Relaxed structures from a DFT study of W on Hf's site in HfZrO4 (Pc)

They can include metastable forms and reference structures, such as a clean host or a free molecule. Learned potentials proposed many of the starting structures, and made any amorphous part.

A periodic cell (Hf23O96WZr24, charge -6), relaxed in HSE06:
144
Lattice="-5.2731 -10.1022 5.0861 -5.25 5.0511 -10.1482 5.2808 -5.0511 -10.1641" pbc="T T T"
Zr -0.126 -1.059 -17.866
O -1.32 -4.799 -16.5
O -1.375 0.195 -16.51
O -0.668 -2.153 -15.901
Hf 0.202 -3.874 -15.21
Hf -2.407 -1.157 -15.232
Hf -2.659 -6.397 -15.028
W -4.968 -8.026 -14.841
O -1.167 0.232 -13.985
O -3.752 -5.041 -13.902
O -1.145 -4.847 -13.91
O -3.806 -0.171 -13.95
O -4.539 -2.814 -13.394
O 0.735 -2.848 -13.37
O -1.922 -2.134 -13.419
O -1.953 -7.142 -13.194
O -4.782 -8.263 -12.822
Zr -2.843 -8.945 -12.739
Zr -5.346 -6.292 -12.682
Zr -0.11 -6.195 -12.657
Zr -0.13 -1.145 -12.725
Zr -2.788 1.207 -12.691
Zr -2.719 -3.818 -12.639
Zr 2.579 -3.736 -12.56
O -1.345 -9.92 -11.471
O -3.982 -10.361 -11.408
O -3.974 -5.239 -11.386
O 1.14 -5.169 -11.366
O -1.406 -4.845 -11.364
O -4.049 -0.189 -11.396
O -1.444 0.184 -11.438
O -5.951 -2.184 -10.861
O -0.738 -2.176 -10.894
O -3.248 -7.974 -10.761
O -0.655 -7.212 -10.782
O -3.351 -2.841 -10.842
O -3.319 2.152 -10.836
O -5.897 -7.171 -10.678
O 1.873 -2.839 -10.73
Hf -2.386 -11.27 -10.181
Hf -5.017 -8.923 -10.195
Hf -5.081 -3.892 -10.155
Hf -2.459 -1.145 -10.152
Hf 0.187 -8.966 -10.121
Hf -2.424 -6.255 -10.129
Hf 2.777 -6.221 -10.132
Hf 0.143 -3.849 -10.122
Hf -5.073 1.171 -10.107
O -3.816 -10.299 -8.925
O -1.212 -9.875 -8.907
O 1.37 -5.26 -8.867
O -3.825 -5.225 -8.875
O -6.456 -4.884 -8.903
O 3.944 -4.75 -8.946
O -3.811 -0.184 -8.851
O -6.429 0.148 -8.871
O -1.185 0.177 -8.929
O -1.225 -4.87 -8.847
O -1.886 -12.305 -8.518
O -7.15 -2.216 -8.378
O -1.923 -2.192 -8.375
O -4.53 -7.934 -8.331
O 0.736 -7.901 -8.35
O -7.222 -7.199 -8.295
O -1.932 -7.22 -8.274
O 3.375 -7.195 -8.331
O -4.565 -2.879 -8.305
O 0.662 -2.92 -8.277
O -4.58 2.164 -8.298
Zr -8.113 -3.931 -7.697
Zr -0.136 -1.175 -7.676
Zr -2.743 -9.007 -7.612
Zr 2.536 -8.917 -7.585
Zr -5.412 -6.264 -7.635
Zr -0.156 -6.257 -7.605
Zr -2.797 -3.862 -7.602
Zr 2.456 -3.896 -7.602
Zr -2.802 1.228 -7.602
Zr -5.475 -1.185 -7.537
Zr 0.012 -11.526 -7.314
O -4.137 -10.177 -6.461
O -9.172 -5.332 -6.462
O 1.285 -10.128 -6.356
O -6.657 -4.808 -6.367
O -1.408 0.156 -6.395
O -1.058 -12.933 -6.326
O -1.382 -10.072 -6.325
O -4.044 -5.245 -6.342
O 1.211 -5.213 -6.33
O -1.424 -4.871 -6.311
O -8.923 -2.588 -6.258
O -4.037 -0.216 -6.299
O -3.307 -7.926 -5.791
O 1.921 -7.832 -5.803
O -0.708 -7.271 -5.791
O -5.97 -7.232 -5.827
O -3.383 -2.836 -5.81
O -0.709 -2.199 -5.839
O -3.331 2.163 -5.801
O 1.933 -2.915 -5.681
O -6.12 -2.217 -5.732
Hf -5.066 -8.942 -5.112
Hf -2.447 -6.251 -5.07
Hf -7.76 -6.175 -5.128
Hf -5.105 -3.865 -5.099
Hf 0.204 -8.952 -5.049
Hf 0.162 -3.85 -5.048
Hf -2.441 -1.143 -5.05
Hf -2.048 -11.524 -4.919
O -3.834 -10.322 -3.895
O -6.479 -4.874 -3.858
O -1.12 0.143 -3.873
O -1.209 -9.85 -3.786
O -9.108 -5.382 -3.785
O -3.836 -5.218 -3.826
O -1.194 -4.9 -3.803
O -3.782 -0.164 -3.765
O -1.919 -2.276 -3.36
O -4.54 -7.924 -3.322
O -7.18 -7.252 -3.307
O -1.935 -7.226 -3.271
O -4.602 -2.865 -3.274
O 0.663 -2.899 -3.214
O -2.096 -12.138 -2.859
Zr -2.785 -8.982 -2.62
Zr -5.432 -6.237 -2.58
Zr -0.166 -6.234 -2.521
Zr -2.804 -3.867 -2.53
Zr -0.159 -1.161 -2.475
O -1.673 -0.186 -1.477
O -4.029 -10.31 -1.338
O -1.379 -9.874 -1.268
O -4.057 -5.263 -1.268
O -1.448 -4.877 -1.248
O -5.997 -7.288 -0.858
O -3.329 -7.926 -0.825
O -3.365 -2.847 -0.769
O -0.703 -2.233 -0.661
Hf -2.42 -11.292 -0.061
Hf -5.086 -8.944 -0.082
Hf -2.483 -6.269 0.007
O -3.826 -10.307 1.158
O -3.753 -5.172 1.253
O -4.493 -7.906 1.551

A periodic cell (Hf23O96WZr24, charge -4), relaxed in HSE06:
144
Lattice="-5.2731 -10.1022 5.0861 -5.25 5.0511 -10.1482 5.2808 -5.0511 -10.1641" pbc="T T T"
Zr -0.154 -1.081 -17.839
O -1.367 -4.84 -16.493
O -1.379 0.181 -16.494
O -0.687 -2.175 -15.933
Hf 0.167 -3.887 -15.228
Hf -2.416 -1.169 -15.218
Hf -2.634 -6.461 -15.025
W -4.814 -8.381 -14.801
O -1.166 0.209 -13.984
O -3.783 -5.117 -13.919
O -1.157 -4.857 -13.922
O -3.811 -0.175 -13.948
O 0.719 -2.865 -13.392
O -4.537 -2.837 -13.41
O -1.923 -2.157 -13.42
O -1.948 -7.122 -13.166
O -4.768 -8.241 -12.781
Zr -2.802 -8.919 -12.695
Zr -5.372 -6.297 -12.663
Zr -0.115 -6.2 -12.664
Zr -2.735 -3.855 -12.667
Zr 2.53 -3.836 -12.685
Zr -0.134 -1.155 -12.714
Zr -2.795 1.21 -12.681
O 3.706 -5.07 -11.578
O -3.973 -10.375 -11.421
O -1.34 -9.92 -11.438
O -3.981 -5.253 -11.394
O 1.185 -5.183 -11.397
O -1.388 -4.836 -11.375
O -4.06 -0.185 -11.398
O -1.456 0.174 -11.436
O -3.342 -2.851 -10.86
O -5.955 -2.194 -10.872
O -0.699 -2.167 -10.871
O -0.648 -7.199 -10.789
O 1.978 -2.868 -10.797
O -3.328 2.161 -10.828
O -3.238 -7.978 -10.729
O -5.91 -7.177 -10.679
Hf -2.424 -11.283 -10.193
Hf -5.019 -8.922 -10.185
Hf 0.207 -8.925 -10.157
Hf 2.814 -6.194 -10.156
Hf -5.074 -3.895 -10.154
Hf -2.466 -1.156 -10.153
Hf -2.422 -6.24 -10.129
Hf 0.176 -3.853 -10.14
Hf -5.082 1.182 -10.12
O -3.799 -10.294 -8.92
O -1.164 -9.928 -8.895
O 1.392 -5.264 -8.881
O -3.82 -5.224 -8.878
O -6.456 -4.885 -8.906
O -1.205 -4.866 -8.866
O 3.973 -4.757 -8.92
O -3.823 -0.172 -8.862
O -6.447 0.163 -8.872
O -1.197 0.19 -8.924
O -1.903 -12.284 -8.417
O -7.157 -2.208 -8.382
O -1.924 -2.181 -8.365
O -4.547 -7.937 -8.32
O 0.722 -7.932 -8.335
O -7.231 -7.198 -8.293
O -1.927 -7.226 -8.283
O 3.356 -7.211 -8.339
O -4.562 -2.874 -8.317
O 0.682 -2.915 -8.31
O -4.572 2.202 -8.317
Zr -0.08 -11.324 -7.67
Zr -8.099 -3.914 -7.673
Zr -0.132 -1.175 -7.689
Zr -2.774 -8.978 -7.579
Zr 2.519 -8.929 -7.571
Zr -5.421 -6.258 -7.624
Zr -0.155 -6.254 -7.618
Zr -2.791 -3.862 -7.608
Zr 2.454 -3.906 -7.587
Zr -2.803 1.221 -7.61
Zr -5.476 -1.19 -7.548
O -4.153 -10.17 -6.458
O -9.194 -5.339 -6.446
O -6.652 -4.826 -6.361
O -1.399 0.164 -6.399
O 1.193 -10.251 -6.345
O -1.403 -10.03 -6.309
O -4.037 -5.245 -6.344
O 1.217 -5.233 -6.33
O -1.413 -4.866 -6.325
O -4.045 -0.204 -6.318
O -0.667 -12.537 -6.104
O -8.741 -2.766 -6.122
O -3.328 -7.911 -5.789
O 1.921 -7.884 -5.799
O -0.709 -7.259 -5.799
O -5.992 -7.23 -5.81
O -3.369 -2.847 -5.807
O -0.704 -2.191 -5.835
O -3.329 2.15 -5.776
O 1.93 -2.916 -5.693
O -6.065 -2.209 -5.713
Hf -5.083 -8.938 -5.108
Hf 0.196 -8.933 -5.067
Hf -7.765 -6.164 -5.116
Hf -2.447 -6.237 -5.077
Hf -5.098 -3.879 -5.09
Hf -2.437 -1.161 -5.086
Hf 0.168 -3.854 -5.049
Hf -2.054 -11.552 -4.919
O -3.822 -10.323 -3.91
O -1.174 0.188 -3.87
O -1.175 -9.915 -3.798
O -9.188 -5.213 -3.839
O -3.831 -5.226 -3.817
O -6.477 -4.872 -3.84
O -1.2 -4.894 -3.804
O -3.799 -0.174 -3.789
O -4.562 -7.937 -3.296
O -7.224 -7.203 -3.268
O -1.926 -7.249 -3.288
O -4.599 -2.876 -3.255
O -1.932 -2.229 -3.339
O 0.659 -2.89 -3.22
O -2.087 -12.159 -2.885
Zr -2.781 -8.989 -2.625
Zr -5.427 -6.238 -2.562
Zr -0.16 -6.241 -2.53
Zr -2.794 -3.86 -2.535
Zr -0.163 -1.142 -2.496
O -4.024 -10.315 -1.342
O -1.378 -9.895 -1.28
O -4.045 -5.25 -1.265
O -1.44 -4.878 -1.255
O -3.332 -7.931 -0.82
O -5.998 -7.273 -0.805
O -3.355 -2.84 -0.752
O -0.722 -2.213 -0.695
Hf -5.077 -8.952 -0.09
Hf -2.432 -11.292 -0.041
Hf -2.462 -6.274 -0.009
O -3.859 -10.294 1.17
O -3.791 -5.21 1.263
O -4.522 -7.878 1.579

A periodic cell (Hf23O96WZr24, charge -3, net moment 1 μB), relaxed in HSE06:
144
Lattice="-5.2731 -10.1022 5.0861 -5.25 5.0511 -10.1482 5.2808 -5.0511 -10.1641" pbc="T T T"
Zr -0.14 -1.109 -17.819
O -1.403 -4.876 -16.477
O -1.384 0.179 -16.51
O -0.699 -2.191 -15.953
Hf 0.157 -3.892 -15.231
Hf -2.419 -1.161 -15.23
Hf -2.598 -6.412 -15.037
W -4.762 -8.476 -14.776
O -3.803 -0.163 -13.958
O -1.163 0.202 -13.992
O -3.803 -5.128 -13.906
O -1.178 -4.867 -13.929
O 0.695 -2.872 -13.418
O -4.541 -2.836 -13.402
O -1.916 -2.152 -13.417
O -1.965 -7.122 -13.168
Zr -2.801 -8.922 -12.659
O -4.771 -8.264 -12.732
Zr -5.35 -6.304 -12.721
Zr -0.125 -6.216 -12.66
Zr 2.498 -3.87 -12.693
Zr -2.742 -3.848 -12.661
Zr -0.128 -1.165 -12.714
Zr -2.78 1.21 -12.683
O 3.73 -5.032 -11.565
O -3.97 -10.39 -11.386
O -1.342 -9.931 -11.419
O -3.993 -5.265 -11.397
O 1.189 -5.205 -11.401
O -1.388 -4.836 -11.38
O -4.032 -0.191 -11.405
O -1.396 0.191 -11.438
O -3.34 -2.856 -10.85
O 1.922 -2.856 -10.873
O -5.963 -2.199 -10.872
O -0.711 -2.173 -10.881
O -0.654 -7.213 -10.792
O -3.314 2.149 -10.83
O -3.24 -7.985 -10.687
O -5.944 -7.183 -10.738
Hf -2.423 -11.291 -10.156
Hf -5.039 -8.916 -10.205
Hf 2.84 -6.202 -10.162
Hf -5.073 -3.896 -10.16
Hf 0.177 -3.858 -10.152
Hf -2.449 -1.153 -10.154
Hf 0.208 -8.938 -10.134
Hf -2.417 -6.234 -10.132
Hf -5.07 1.173 -10.12
O -3.815 -10.293 -8.884
O -1.164 -9.946 -8.882
O -3.819 -5.23 -8.876
O 1.438 -5.232 -8.89
O -6.459 -4.877 -8.906
O -1.189 -4.865 -8.867
O 4.062 -4.787 -8.939
O -3.816 -0.178 -8.865
O -6.439 0.159 -8.863
O -1.189 0.185 -8.915
O -7.179 -2.208 -8.355
O -1.924 -2.184 -8.362
O -1.918 -12.287 -8.344
O -4.574 -7.944 -8.304
O 0.721 -7.92 -8.328
O -7.219 -7.199 -8.304
O -1.92 -7.208 -8.283
O 3.362 -7.217 -8.344
O -4.571 -2.881 -8.317
O 0.71 -2.874 -8.345
O -4.563 2.192 -8.319
Zr -8.1 -3.921 -7.655
Zr -0.11 -11.354 -7.569
Zr -2.774 -8.931 -7.628
Zr 2.51 -8.926 -7.565
Zr -5.418 -6.244 -7.62
Zr -0.133 -6.235 -7.607
Zr -2.792 -3.863 -7.608
Zr 2.503 -3.87 -7.645
Zr -0.152 -1.182 -7.648
Zr -2.801 1.214 -7.602
Zr -5.473 -1.202 -7.546
O -4.037 -10.282 -6.351
O -1.419 -9.92 -6.351
O -9.184 -5.351 -6.431
O -6.648 -4.827 -6.354
O -1.411 0.161 -6.384
O 1.187 -10.248 -6.311
O -4.031 -5.247 -6.337
O 1.23 -5.218 -6.341
O -1.409 -4.852 -6.328
O -4.06 -0.203 -6.321
O -8.764 -2.775 -6.057
O -0.727 -12.338 -5.843
O -3.337 -7.913 -5.792
O 1.916 -7.878 -5.797
O -5.984 -7.224 -5.8
O -0.704 -7.225 -5.787
O 1.935 -2.868 -5.786
O -3.374 -2.847 -5.809
O -0.712 -2.194 -5.83
O -3.329 2.142 -5.758
O -6.065 -2.214 -5.696
Hf -2.413 -11.29 -5.081
Hf -5.081 -8.915 -5.092
Hf 0.181 -8.913 -5.064
Hf -7.748 -6.181 -5.104
Hf -2.445 -6.225 -5.078
Hf -5.092 -3.885 -5.075
Hf 0.187 -3.855 -5.064
Hf -2.449 -1.169 -5.078
O -1.19 0.18 -3.866
O -3.839 -10.283 -3.844
O -1.205 -9.914 -3.847
O -9.14 -5.229 -3.81
O -3.825 -5.223 -3.806
O -6.469 -4.873 -3.828
O -1.19 -4.882 -3.807
O -3.825 -0.191 -3.795
O -4.564 -7.922 -3.286
O -7.212 -7.216 -3.26
O -1.928 -7.232 -3.277
O 0.688 -2.873 -3.251
O -1.932 -2.222 -3.324
O -1.974 -12.228 -3.203
O -4.597 -2.881 -3.246
Zr -2.771 -8.94 -2.572
Zr -5.43 -6.228 -2.542
Zr -0.156 -6.228 -2.529
Zr -2.788 -3.857 -2.523
Zr -0.159 -1.141 -2.496
O -4.033 -10.3 -1.317
O -1.388 -9.911 -1.299
O -4.036 -5.252 -1.247
O -1.421 -4.875 -1.249
O -3.338 -7.922 -0.772
O -6.002 -7.274 -0.773
O -3.346 -2.847 -0.737
O -0.708 -2.218 -0.709
Hf -5.091 -8.946 -0.057
Hf -2.438 -11.278 -0.027
Hf -2.459 -6.251 0.014
O -3.86 -10.284 1.192
O -3.796 -5.215 1.292
O -4.565 -7.907 1.667

A periodic cell (Hf23O96WZr24, charge -1, net moment 3 μB), relaxed in HSE06:
144
Lattice="-5.2731 -10.1022 5.0861 -5.25 5.0511 -10.1482 5.2808 -5.0511 -10.1641" pbc="T T T"
Zr -0.138 -1.163 -17.788
O -1.384 -4.854 -16.496
O -1.385 0.191 -16.507
O -0.701 -2.185 -15.953
Hf -2.426 -6.198 -15.23
Hf 0.2 -3.864 -15.234
Hf -2.431 -1.169 -15.231
W -4.837 -8.849 -15.029
O -3.822 -5.239 -13.951
O -1.183 -4.861 -13.96
O -3.811 -0.177 -13.958
O -1.179 0.184 -13.973
O -1.932 -7.228 -13.431
O -4.551 -2.874 -13.415
O 0.704 -2.864 -13.436
O -1.925 -2.174 -13.421
O -4.588 -7.938 -13.198
Zr -2.761 -8.914 -12.654
Zr -0.152 -6.238 -12.686
Zr -2.778 -3.862 -12.679
Zr 2.484 -3.886 -12.69
Zr -0.139 -1.179 -12.697
Zr -2.785 1.194 -12.684
Zr -5.426 -6.203 -12.646
O 3.711 -5.027 -11.544
O -4.026 -10.298 -11.393
O -1.394 -9.927 -11.404
O -4.04 -5.227 -11.392
O 1.157 -5.223 -11.413
O -1.43 -4.873 -11.409
O -4.035 -0.181 -11.411
O -1.399 0.186 -11.425
O -0.718 -7.258 -10.883
O -3.345 -2.851 -10.875
O 1.925 -2.871 -10.878
O -5.97 -2.193 -10.869
O -0.712 -2.192 -10.892
O -3.332 2.186 -10.864
O -3.315 -7.927 -10.816
O -5.969 -7.219 -10.812
Hf 2.817 -6.224 -10.163
Hf 0.176 -3.869 -10.151
Hf -2.442 -1.17 -10.157
Hf -2.438 -11.285 -10.135
Hf -5.067 -8.92 -10.147
Hf 0.19 -8.938 -10.143
Hf -2.441 -6.231 -10.131
Hf -5.08 -3.868 -10.13
Hf -5.076 1.176 -10.138
O -3.817 -10.28 -8.876
O -1.177 -9.939 -8.868
O -3.816 -5.226 -8.869
O 1.449 -5.228 -8.89
O -6.453 -4.872 -8.871
O -1.182 -4.88 -8.879
O 4.098 -4.856 -8.937
O -3.812 -0.184 -8.88
O -6.447 0.177 -8.876
O -1.185 0.176 -8.9
O 0.719 -7.911 -8.354
O 0.718 -2.872 -8.353
O -1.914 -2.19 -8.364
O -1.92 -12.294 -8.338
O -4.554 -7.927 -8.322
O -7.196 -7.22 -8.312
O -1.914 -7.233 -8.327
O 3.352 -7.224 -8.342
O -4.547 -2.868 -8.336
O -7.173 -2.187 -8.342
O -4.556 2.174 -8.33
Zr -0.144 -11.336 -7.563
Zr -2.772 -8.929 -7.601
Zr 2.487 -8.909 -7.616
Zr -5.411 -6.236 -7.599
Zr -0.139 -6.232 -7.603
Zr -8.066 -3.872 -7.602
Zr -2.775 -3.863 -7.599
Zr 2.504 -3.87 -7.636
Zr -5.41 -1.183 -7.601
Zr -0.143 -1.185 -7.627
Zr -2.781 1.191 -7.61
O -1.405 0.176 -6.361
O -4.039 -10.29 -6.34
O 1.233 -10.262 -6.339
O -1.406 -9.93 -6.325
O -9.297 -5.234 -6.326
O -4.039 -5.235 -6.328
O 1.23 -5.226 -6.34
O -6.665 -4.856 -6.328
O -1.406 -4.87 -6.334
O -4.037 -0.178 -6.336
O -0.683 -12.312 -5.78
O -3.342 -7.912 -5.794
O 1.915 -7.899 -5.801
O -5.978 -7.239 -5.79
O -0.712 -7.246 -5.799
O -3.348 -2.856 -5.806
O 1.927 -2.861 -5.798
O -8.572 -2.803 -5.842
O -5.963 -2.173 -5.783
O -0.714 -2.2 -5.828
O -3.34 2.186 -5.789
Hf -2.42 -11.317 -5.066
Hf -5.077 -8.932 -5.077
Hf 0.179 -8.927 -5.072
Hf -7.715 -6.219 -5.074
Hf -2.449 -6.227 -5.068
Hf -5.086 -3.869 -5.066
Hf 0.187 -3.86 -5.066
Hf -2.443 -1.175 -5.076
O -3.829 -10.284 -3.817
O -1.202 -9.91 -3.804
O -9.083 -5.271 -3.751
O -3.823 -5.224 -3.803
O -6.459 -4.873 -3.799
O -1.188 -4.885 -3.81
O -3.833 -0.189 -3.806
O -1.189 0.178 -3.845
O -4.56 -7.922 -3.273
O -7.191 -7.233 -3.265
O -1.929 -7.233 -3.268
O -4.57 -2.871 -3.262
O 0.701 -2.863 -3.265
O -1.921 -2.213 -3.313
O -1.945 -12.253 -3.229
Zr -2.792 -8.923 -2.543
Zr -5.422 -6.239 -2.528
Zr -0.158 -6.236 -2.531
Zr -2.785 -3.859 -2.528
Zr -0.171 -1.151 -2.5
O -4.047 -10.289 -1.267
O -4.056 -5.24 -1.252
O -1.424 -4.88 -1.26
O -1.425 -9.91 -1.249
O -3.354 -7.907 -0.74
O -5.996 -7.255 -0.733
O -3.365 -2.857 -0.733
O -0.724 -2.224 -0.719
Hf -2.465 -11.282 0.018
Hf -5.09 -8.93 -0.008
Hf -2.464 -6.234 0.013
O -3.844 -10.277 1.266
O -3.818 -5.216 1.276
O -4.554 -7.908 1.767

A periodic cell (Hf23O96WZr24, net moment 2 μB), relaxed in HSE06:
144
Lattice="-5.2731 -10.1022 5.0861 -5.25 5.0511 -10.1482 5.2808 -5.0511 -10.1641" pbc="T T T"
Zr -0.144 -1.196 -17.757
O -1.394 -4.876 -16.485
O -1.396 0.164 -16.461
O -0.735 -2.204 -15.98
Hf -2.434 -6.231 -15.22
Hf 0.188 -3.872 -15.229
W -2.396 -1.152 -15.195
O -1.173 -4.878 -13.957
O -3.813 -0.214 -13.972
O -1.208 0.18 -13.97
O -3.8 -5.227 -13.949
O -1.908 -2.184 -13.519
O -4.54 -7.917 -13.421
O -1.907 -7.239 -13.423
O -4.552 -2.886 -13.389
O 0.719 -2.862 -13.433
Zr -2.772 -8.921 -12.682
Zr -5.403 -6.234 -12.68
Zr -0.137 -6.24 -12.685
Zr -2.77 -3.864 -12.686
Zr 2.495 -3.862 -12.691
Zr -0.134 -1.178 -12.694
Zr -2.78 1.179 -12.693
O -4.039 -10.28 -11.411
O -1.402 -9.922 -11.411
O -4.03 -5.231 -11.409
O 1.229 -5.228 -11.418
O -1.404 -4.872 -11.414
O 3.866 -4.867 -11.419
O -4.037 -0.177 -11.414
O -1.402 0.179 -11.421
O -3.342 -7.907 -10.874
O -5.976 -7.251 -10.878
O -0.708 -7.249 -10.879
O 1.921 -2.851 -10.887
O -3.339 -2.85 -10.887
O -5.976 -2.194 -10.867
O -0.723 -2.209 -10.921
O -3.342 2.195 -10.881
Hf 2.823 -6.229 -10.16
Hf 0.19 -3.873 -10.153
Hf -2.442 -11.28 -10.146
Hf -5.071 -8.921 -10.143
Hf 0.195 -8.925 -10.144
Hf -2.439 -6.229 -10.144
Hf -5.073 -3.873 -10.145
Hf -2.441 -1.174 -10.148
Hf -5.078 1.178 -10.141
O -3.825 -10.279 -8.88
O -1.183 -9.926 -8.882
O -3.814 -5.228 -8.879
O 1.451 -5.226 -8.889
O -6.447 -4.876 -8.877
O -1.179 -4.879 -8.884
O 4.081 -4.873 -8.877
O -3.811 -0.175 -8.882
O -6.442 0.173 -8.87
O -1.179 0.17 -8.886
O 3.355 -7.246 -8.387
O 0.718 -2.87 -8.353
O -1.909 -2.19 -8.359
O -1.917 -12.283 -8.346
O -4.558 -7.925 -8.34
O 0.718 -7.914 -8.347
O -7.186 -7.234 -8.337
O -1.917 -7.235 -8.341
O -4.544 -2.866 -8.347
O -7.181 -2.186 -8.334
O -4.548 2.184 -8.345
Zr -0.141 -11.279 -7.599
Zr -2.776 -8.915 -7.6
Zr 2.493 -8.89 -7.583
Zr -5.413 -6.237 -7.599
Zr -0.133 -6.236 -7.602
Zr -8.046 -3.866 -7.595
Zr -2.775 -3.867 -7.606
Zr 2.489 -3.876 -7.604
Zr -5.41 -1.188 -7.599
Zr -0.142 -1.19 -7.603
Zr -2.78 1.186 -7.603
O -4.047 -10.285 -6.333
O 1.224 -10.258 -6.325
O -1.411 -9.92 -6.334
O 1.259 -5.251 -6.333
O -9.309 -5.231 -6.324
O -4.036 -5.233 -6.331
O -6.674 -4.871 -6.328
O -1.394 -4.866 -6.337
O -4.045 -0.178 -6.331
O -1.411 0.179 -6.335
O -0.714 -12.296 -5.801
O -3.349 -7.907 -5.797
O 1.916 -7.863 -5.779
O -5.98 -7.245 -5.793
O -0.721 -7.242 -5.8
O -8.619 -2.85 -5.794
O -3.348 -2.855 -5.804
O 1.914 -2.853 -5.812
O -5.982 -2.199 -5.794
O -0.715 -2.201 -5.803
O -3.365 2.205 -5.804
Hf 0.183 -13.978 -5.068
Hf -2.446 -11.279 -5.065
Hf -5.082 -8.924 -5.063
Hf 0.193 -8.902 -5.059
Hf -7.718 -6.231 -5.061
Hf -2.448 -6.225 -5.069
Hf -5.082 -3.876 -5.064
Hf 0.195 -3.889 -5.078
Hf -2.449 -1.179 -5.067
O -3.822 -10.278 -3.801
O -1.189 -9.926 -3.805
O -9.089 -5.227 -3.796
O -3.824 -5.228 -3.799
O -6.456 -4.877 -3.797
O -1.192 -4.873 -3.805
O -3.824 -0.171 -3.803
O -1.189 0.176 -3.804
O -1.924 -12.289 -3.267
O -4.559 -7.919 -3.263
O -7.19 -7.237 -3.262
O -1.926 -7.235 -3.271
O -4.555 -2.867 -3.27
O 0.708 -2.882 -3.278
O -1.925 -2.181 -3.267
Zr -2.786 -8.916 -2.525
Zr -5.419 -6.237 -2.521
Zr -0.157 -6.24 -2.529
Zr -2.786 -3.866 -2.525
Zr -0.152 -1.189 -2.533
O -4.049 -10.281 -1.252
O -1.415 -9.921 -1.256
O -1.419 -4.87 -1.253
O -4.051 -5.232 -1.246
O -3.358 -7.903 -0.719
O -5.997 -7.251 -0.719
O -3.361 -2.849 -0.729
O -0.723 -2.196 -0.735
Hf -2.457 -11.28 0.01
Hf -5.089 -8.922 0.016
Hf -2.458 -6.224 0.021
O -3.832 -10.28 1.277
O -3.824 -5.216 1.292
O -4.565 -7.912 1.812
